Relaxed surfaces of TeLaO2Ac (P3m1)

Miller indices refer to the conventional cell with roughly a = 4.2 Å, c = 7.7 Å. A slab's termination, or an adsorbate's site, needn't be the most stable one. Unless it was free, the lattice is the bulk crystal's, which may come from another functional.

A (01-11) slab (5 Ac, 5 La, 10 O and 5 Te atoms), relaxed in r2SCAN+rVV10 with the first 10 atoms held:
25
Lattice="4.211 0 0 -2.1055 8.4993 0 0 0 30.843" pbc="T T F"
La 0 4.124 12.217
O 2.105 5.182 13.061
O 2.105 7.843 14.488
Ac 2.105 0.476 15.296
Te 0 3.136 15.378
La 2.105 5.689 15.512
O 0 6.746 16.355
O 2.105 0.909 17.782
Ac 0 2.041 18.59
Te 2.105 4.701 18.672
O 2.106 4.607 8.201
Te 2.106 8.486 8.513
Ac 0 5.737 8.676
La 2.106 2.534 9.102
O 0 3.543 9.896
O 0 6.264 11.13
Ac 2.106 7.391 11.941
Te 2.105 1.541 12.121
La 0 7.255 18.847
O 2.105 8.296 19.654
O 0 2.566 20.973
Ac 2.106 3.611 21.802
La 0 0.351 22.03
Te 0 6.24 22.258
O 2.105 1.34 22.521

A (11-20) slab (6 Ac, 6 La, 12 O and 6 Te atoms), relaxed in r2SCAN+rVV10:
30
Lattice="7.2936 0 0 0 7.6771 0 0 0 26.3275" pbc="T T F"
Te 3.661 0.034 7.55
Ac 1.18 5.228 7.989
O 6.192 4.578 8.12
La 6.105 2.308 8.155
O 1.044 2.885 8.262
Ac 4.832 5.395 9.926
La 2.449 2.21 9.965
O 4.868 2.842 10.046
O 2.421 4.684 9.978
Te 0.035 7.635 9.98
Te 3.66 0.006 12.122
La 6.085 2.283 12.145
O 1.226 2.843 12.124
O 6.079 4.652 12.106
Ac 1.217 5.305 12.124
Te 0.013 0.006 14.206
La 2.439 2.283 14.182
O 4.873 2.843 14.203
O 2.432 4.652 14.222
Ac 4.863 5.305 14.204
O 1.221 2.842 16.282
O 6.068 4.684 16.35
Te 3.682 7.635 16.348
La 6.096 2.21 16.363
Ac 1.185 5.395 16.402
O 4.691 2.885 18.065
La 2.458 2.308 18.172
O 2.545 4.578 18.208
Ac 4.827 5.228 18.338
Te 0.015 0.034 18.777

A (10-10) slab (8 Ac, 8 La, 16 O and 8 Te atoms), relaxed in r2SCAN+rVV10 with the first 18 atoms held:
40
Lattice="7.6771 0 0 0 8.422 0 0 0 30.3873" pbc="T T F"
La 2.256 0 12.762
O 4.641 0 12.762
La 2.256 4.211 12.762
O 4.641 4.211 12.762
O 2.849 2.105 13.978
Ac 5.317 2.105 13.978
O 2.849 6.316 13.978
Ac 5.317 6.316 13.978
Te 0.007 0 15.194
Te 0.007 4.211 15.194
La 2.256 2.105 16.409
O 4.641 2.105 16.409
La 2.256 6.316 16.409
O 4.641 6.316 16.409
O 2.849 0 17.625
Ac 5.317 0 17.625
O 2.849 4.211 17.625
Ac 5.317 4.211 17.625
Te 0.337 0 7.68
La 2.259 1.983 9.313
La 2.259 6.439 9.313
O 4.487 2.1 9.402
O 4.487 6.322 9.402
Ac 5.415 0 10.159
Ac 5.2 4.211 10.304
O 2.806 0 10.417
O 2.724 4.211 10.356
Te 7.664 2.146 11.527
Te 7.664 6.276 11.527
Te 7.642 2.072 18.889
Te 7.642 6.35 18.889
La 2.369 0 19.992
O 4.729 4.211 20.041
O 4.803 0 20.081
La 2.188 4.211 20.134
O 2.978 2.099 20.831
O 2.978 6.323 20.831
Ac 5.298 2.194 21.194
Ac 5.298 6.228 21.194
Te 7.424 4.211 22.735

A (01-12) slab (12 Ac, 12 La, 24 O and 12 Te atoms), relaxed in r2SCAN+rVV10 with the first 30 atoms held:
60
Lattice="8.422 0 0 0 10.5894 0 0 0 31.6633" pbc="T T F"
La 2.105 7.496 12.52
La 6.316 7.496 12.52
O 0 8.764 12.993
O 4.211 8.764 12.993
Te 0 5.029 13.188
Te 4.211 5.029 13.188
O 0 1.148 13.521
O 4.211 1.148 13.521
Ac 2.105 2.475 13.937
Ac 6.316 2.475 13.937
La 0 10.008 15.164
La 4.211 10.008 15.164
O 2.105 0.686 15.637
O 6.316 0.686 15.637
Te 2.105 7.541 15.832
Te 6.316 7.541 15.832
O 2.105 3.66 16.165
O 6.316 3.66 16.165
Ac 0 4.987 16.581
Ac 4.211 4.987 16.581
La 2.105 1.931 17.808
La 6.316 1.931 17.808
O 0 3.198 18.28
O 4.211 3.198 18.28
Te 0 10.052 18.476
Te 4.211 10.052 18.476
O 0 6.172 18.809
O 4.211 6.172 18.809
Ac 2.105 7.499 19.225
Ac 6.316 7.499 19.225
Te 0 10.237 7.752
O 0 6.535 8.548
O 4.211 6.76 8.529
Ac 2.02 7.813 8.669
Ac 6.402 7.813 8.669
La 4.211 5.025 10.044
La 0 4.893 10.076
Te 2.152 2.443 10.391
Te 6.27 2.443 10.391
O 2.096 6.177 10.493
O 6.326 6.177 10.493
O 2.165 9.158 10.801
O 6.257 9.158 10.801
Ac 0 10.527 11.145
Ac 4.211 10.531 11.315
La 4.211 4.434 20.399
La 0 4.435 20.571
O 2.169 5.744 20.952
O 6.253 5.744 20.952
Te 2.163 2.044 21.265
Te 6.259 2.044 21.265
O 2.096 8.799 21.32
O 6.326 8.799 21.32
Ac 0 10.118 21.744
Ac 4.211 9.959 21.792
La 1.999 7.047 22.991
La 6.423 7.047 22.991
O 4.211 7.921 23.169
O 0 8.234 23.165
Te 0 4.699 23.863

A (11-20) slab (12 Ac, 12 La, 24 O and 12 Te atoms), relaxed in r2SCAN+rVV10:
60
Lattice="10.5894 0 0 0.5422 10.5755 0 0 0 28.4329" pbc="T T F"
Te 8.111 2.648 7.621
Ac 4.636 2.828 8.001
O 2.516 3.956 8.114
O 2.901 1.211 8.246
La 0.871 2.355 8.154
Te 5.565 5.467 9.75
Te 0.548 10.344 9.792
Ac 7.225 0.231 10.047
O 5.125 1.627 10.021
Ac 2.114 5.401 9.996
O 0.389 3.553 10.086
La 8.858 4.939 10.139
La 3.902 10.452 10.107
O 10.532 6.401 10.237
O 5.92 9.35 10.362
Ac 10.236 8.015 12.048
O 2.942 1.122 12.129
Ac 4.712 2.888 12.121
O 2.514 4.099 12.09
O 8.393 6.319 12.148
La 6.347 7.782 12.057
Te 3.043 7.928 12.077
O 8.155 9.394 12.105
La 0.827 2.374 12.155
Te 8.094 2.601 12.151
Ac 7.225 0.101 14.216
O 5.066 1.487 14.216
O 0.412 3.668 14.216
La 8.833 5.115 14.216
Ac 2.135 5.435 14.216
Te 5.54 5.351 14.216
O 10.572 6.694 14.216
O 5.954 9.045 14.216
La 3.917 10.382 14.216
Te 0.58 10.516 14.216
O 2.942 1.122 16.304
La 0.827 2.374 16.278
Te 8.094 2.601 16.282
Ac 4.712 2.888 16.312
O 2.514 4.099 16.343
O 8.393 6.319 16.285
O 8.155 9.394 16.328
La 6.347 7.782 16.376
Te 3.043 7.928 16.356
Ac 10.236 8.015 16.385
O 5.92 9.35 18.071
O 10.532 6.401 18.196
O 0.389 3.553 18.347
La 8.858 4.939 18.294
La 3.902 10.452 18.326
Ac 7.225 0.231 18.386
O 5.125 1.627 18.412
Ac 2.114 5.401 18.437
Te 0.548 10.344 18.641
Te 5.565 5.467 18.683
O 2.901 1.211 20.187
La 0.871 2.355 20.279
O 2.516 3.956 20.318
Ac 4.636 2.828 20.432
Te 8.111 2.648 20.812
